Relaxed point defects in Sr2Bi2Se5 (P-3m1)

Each is one defect in a periodic cell, named by the atoms that it adds and removes. Nearby atoms may have rearranged, and its site needn't be the most stable one. Unless it was free, the lattice is the bulk crystal's, which may come from another functional.

One interstitial Cl atom (Bi14ClSe35Sr14, charge +1), loosely relaxed in r2SCAN+rVV10:
64
Lattice="8.5392 7.3952 0 -2.1348 11.0927 0 0 0 16.909" pbc="T T T"
Se -0.012 7.282 0.002
Sr 0.124 2.428 1.657
Sr 6.427 5.973 1.705
Sr -0.052 9.772 1.824
Sr 2.149 13.35 1.752
Sr 6.398 13.441 1.842
Sr 2.14 6.12 1.875
Sr 4.258 9.698 1.939
Cl 4.091 4.558 3.378
Se -0.032 4.809 3.679
Se -0.014 12.255 3.677
Se 4.261 12.254 3.743
Se 6.32 15.963 3.688
Se 1.906 8.579 3.767
Se 6.746 9.035 3.793
Se 5.125 7.359 3.969
Bi -0.045 7.396 5.542
Bi 2.076 11.099 5.552
Bi 1.963 3.552 5.677
Bi -2.055 10.987 5.666
Bi 4.253 14.764 5.711
Bi 6.355 11.247 5.755
Bi 4.23 7.383 6.633
Se 0.025 9.79 7.112
Se 2.077 13.522 7.102
Se -0.007 2.367 7.17
Se 1.785 5.939 7.163
Se 4.239 10.13 7.22
Se 6.265 13.67 7.194
Se 6.639 6.033 7.299
Se -0.076 4.818 9.816
Se 4.245 4.857 9.792
Se 2.145 8.516 9.781
Se 6.373 8.541 9.808
Se -0.007 12.231 9.796
Se 4.248 12.283 9.834
Se 6.429 15.938 9.833
Bi 2.109 3.593 11.264
Bi -0.001 7.28 11.281
Bi 4.258 7.293 11.305
Bi 2.135 11.001 11.27
Bi 6.37 10.997 11.306
Bi 4.268 14.721 11.287
Bi 6.412 18.395 11.286
Se 0.008 2.381 13.188
Se 2.134 6.053 13.182
Se 6.427 6.091 13.19
Se 4.24 9.744 13.193
Se 0.009 9.76 13.18
Se 2.139 13.46 13.164
Se 6.405 13.463 13.183
Sr -0.002 4.836 15.034
Sr 4.297 4.844 14.99
Sr 2.125 8.497 15.042
Sr 6.394 8.542 15.022
Sr 0.021 12.221 15.008
Sr 4.266 12.192 15.019
Sr 6.419 15.914 15.014
Se 2.208 3.643 16.842
Se 4.277 7.292 16.894
Se 2.142 10.929 16.891
Se 6.382 10.979 16.902
Se 4.273 14.641 16.857
Se 6.396 18.396 16.857

One interstitial Cl atom (Bi14ClSe35Sr14, atomic moments summing to 0.6 μB), loosely relaxed in r2SCAN+rVV10:
64
Lattice="8.5392 7.3952 0 -2.1348 11.0927 0 0 0 16.909" pbc="T T T"
Se 4.272 7.321 0.01
Sr 0.153 2.503 1.63
Sr 2.157 13.318 1.699
Sr -0.119 9.811 1.768
Sr 6.385 13.472 1.82
Sr 6.319 6.115 1.95
Sr 2.158 6.154 1.895
Sr 4.269 9.668 2.013
Cl 4.086 4.482 3.265
Se 6.82 8.857 3.519
Se -0.006 4.899 3.646
Se -0.009 12.263 3.635
Se 1.817 8.651 3.655
Se 4.258 12.242 3.665
Se 6.318 15.945 3.663
Se 4.885 7.331 4.453
Bi -0.019 7.356 5.486
Bi 2.078 11.049 5.515
Bi 1.973 3.545 5.621
Bi -2.098 10.951 5.58
Bi 6.335 11.071 5.566
Bi 4.268 14.739 5.688
Se 6.291 13.506 7.049
Se -0.024 2.349 7.083
Se 1.742 5.912 7.146
Bi 4.294 7.256 7.072
Se 0.023 9.805 7.051
Se 2.066 13.522 7.063
Se 4.237 10.123 7.154
Se 4.671 16.972 7.343
Se -0.076 4.822 9.83
Se 4.253 4.882 9.811
Se 2.15 8.537 9.804
Se 6.389 8.548 9.821
Se -0.001 12.249 9.796
Se 4.251 12.307 9.83
Se 6.484 15.9 9.859
Bi 2.103 3.606 11.276
Bi 0.02 7.285 11.311
Bi 4.266 7.316 11.338
Bi -2.103 10.995 11.287
Bi 2.146 11.033 11.279
Bi 6.369 11.016 11.307
Bi 4.293 14.722 11.301
Se 0.003 2.387 13.184
Se 2.17 6.051 13.212
Se 6.442 6.123 13.197
Se 0.01 9.773 13.192
Se 4.235 9.786 13.216
Se 2.147 13.484 13.181
Se 6.397 13.483 13.197
Sr -0.002 4.853 15.033
Sr 4.333 4.878 15.025
Sr 0.012 12.233 15.019
Sr 2.13 8.504 15.051
Sr 6.379 8.573 15.052
Sr 4.262 12.244 15.063
Sr 6.406 15.948 15.054
Se 2.227 3.674 16.793
Se 6.351 18.431 16.846
Se -0.009 7.293 16.885
Se 2.141 10.919 16.859
Se 6.376 11.019 16.882
Se 4.275 14.737 16.902

One interstitial Cl atom (Bi32ClSe80Sr32, charge -1), relaxed in r2SCAN+rVV10:
145
Lattice="0 0 16.909 17.0784 0 0 8.5392 14.7903 0" pbc="T T T"
Se 8.575 0.004 0.02
Se 12.772 0.005 0.02
Se 10.676 3.705 0.012
Se 4.294 7.421 0.018
Se 8.546 7.387 0.013
Se 12.799 7.391 0.012
Se 17.056 7.423 0.021
Se 6.39 11.057 0.021
Se 14.955 11.056 0.02
Se 19.213 11.091 0.019
Cl 2.133 1.228 1.055
Sr 4.36 2.513 1.866
Sr 8.539 2.457 1.868
Sr 12.809 2.457 1.868
Sr 16.987 2.516 1.866
Sr 6.398 6.161 1.868
Sr 10.673 6.159 1.872
Sr 14.947 6.165 1.867
Sr 19.214 6.202 1.872
Sr 8.532 9.859 1.868
Sr 12.811 9.861 1.869
Sr 17.075 9.857 1.876
Sr 21.348 9.855 1.876
Sr 10.672 13.45 1.872
Sr 14.979 13.533 1.872
Sr 23.444 13.535 1.872
Sr 19.212 13.558 1.876
Se 6.39 1.211 3.734
Se 10.673 1.236 3.708
Se 14.957 1.211 3.732
Se 4.248 4.92 3.731
Se 8.531 4.92 3.705
Se 12.815 4.922 3.706
Se 17.097 4.924 3.732
Se 6.408 8.618 3.709
Se 10.671 8.63 3.707
Se 14.935 8.62 3.71
Se 19.21 8.645 3.729
Se 8.527 12.337 3.734
Se 12.814 12.338 3.732
Se 17.096 12.309 3.73
Se 21.327 12.308 3.73
Se 2.134 1.223 4.112
Bi 6.404 3.697 5.632
Bi 10.677 3.693 5.621
Bi 14.946 3.694 5.632
Bi 8.535 7.395 5.621
Bi 12.813 7.397 5.621
Bi 17.095 7.4 5.646
Bi 21.332 7.396 5.645
Bi 10.675 11.091 5.632
Bi 14.957 11.104 5.646
Bi 19.213 11.09 5.645
Bi 23.47 11.101 5.646
Bi 17.078 14.773 5.646
Bi 21.354 14.774 5.645
Bi 0.022 0.011 5.723
Bi 4.249 0.009 5.724
Bi 2.138 3.67 5.721
Se 8.547 2.463 7.103
Se 12.807 2.463 7.105
Se 6.409 6.162 7.106
Se 10.677 6.16 7.097
Se 14.944 6.162 7.103
Se 8.54 9.852 7.104
Se 12.814 9.852 7.106
Se 17.078 9.856 7.124
Se 21.352 9.853 7.122
Se 19.218 13.558 7.121
Se 4.307 2.482 7.183
Se 17.048 2.482 7.183
Se 19.215 6.235 7.154
Se 10.675 13.512 7.185
Se 15.017 13.517 7.155
Se 23.417 13.514 7.154
Se 6.403 1.225 9.833
Se 10.67 1.228 9.812
Se 14.937 1.227 9.835
Se 4.262 4.935 9.835
Se 8.523 4.926 9.81
Se 12.817 4.923 9.809
Se 17.081 4.935 9.834
Se 6.397 8.631 9.812
Se 10.673 8.642 9.809
Se 14.945 8.63 9.813
Se 19.209 8.65 9.834
Se 8.529 12.328 9.832
Se 12.813 12.326 9.838
Se 17.095 12.314 9.834
Se 21.324 12.313 9.835
Se 2.131 1.232 9.852
Bi 2.134 3.698 11.331
Bi 6.404 3.695 11.3
Bi 10.671 3.691 11.278
Bi 14.942 3.697 11.3
Bi 8.535 7.399 11.278
Bi 12.813 7.395 11.279
Bi 17.083 7.401 11.303
Bi 21.342 7.404 11.302
Bi 10.671 11.091 11.3
Bi 14.955 11.09 11.303
Bi 19.211 11.09 11.339
Bi 23.472 11.092 11.303
Bi 12.81 14.788 11.33
Bi 17.081 14.779 11.302
Bi 21.34 14.779 11.301
Bi 25.613 14.787 11.33
Se 4.265 2.463 13.233
Se 8.571 2.485 13.196
Se 12.779 2.486 13.197
Se 17.087 2.463 13.234
Se 6.437 6.182 13.198
Se 10.675 6.165 13.2
Se 14.915 6.181 13.197
Se 19.218 6.198 13.184
Se 8.541 9.827 13.197
Se 12.809 9.828 13.198
Se 17.079 9.861 13.242
Se 21.35 9.861 13.242
Se 14.972 13.541 13.185
Se 23.453 13.545 13.184
Se 10.675 13.568 13.233
Se 19.213 13.56 13.24
Sr 6.46 1.23 15.023
Sr 14.889 1.233 15.024
Sr 4.297 4.974 15.025
Sr 17.054 4.979 15.024
Sr 8.51 12.278 15.024
Sr 12.835 12.279 15.026
Sr 10.674 1.239 15.071
Sr 8.554 4.935 15.055
Sr 12.797 4.939 15.055
Sr 6.413 8.625 15.071
Sr 10.673 8.613 15.056
Sr 14.939 8.622 15.071
Sr 19.213 8.616 15.088
Sr 17.068 12.329 15.088
Sr 21.358 12.331 15.088
Sr 2.136 1.232 15.154
Se 19.213 4.029 16.776
Se 13.1 14.622 16.776
Se 25.325 14.622 16.773
Se 6.429 3.709 16.891
Se 14.92 3.711 16.891
Se 10.672 11.064 16.893
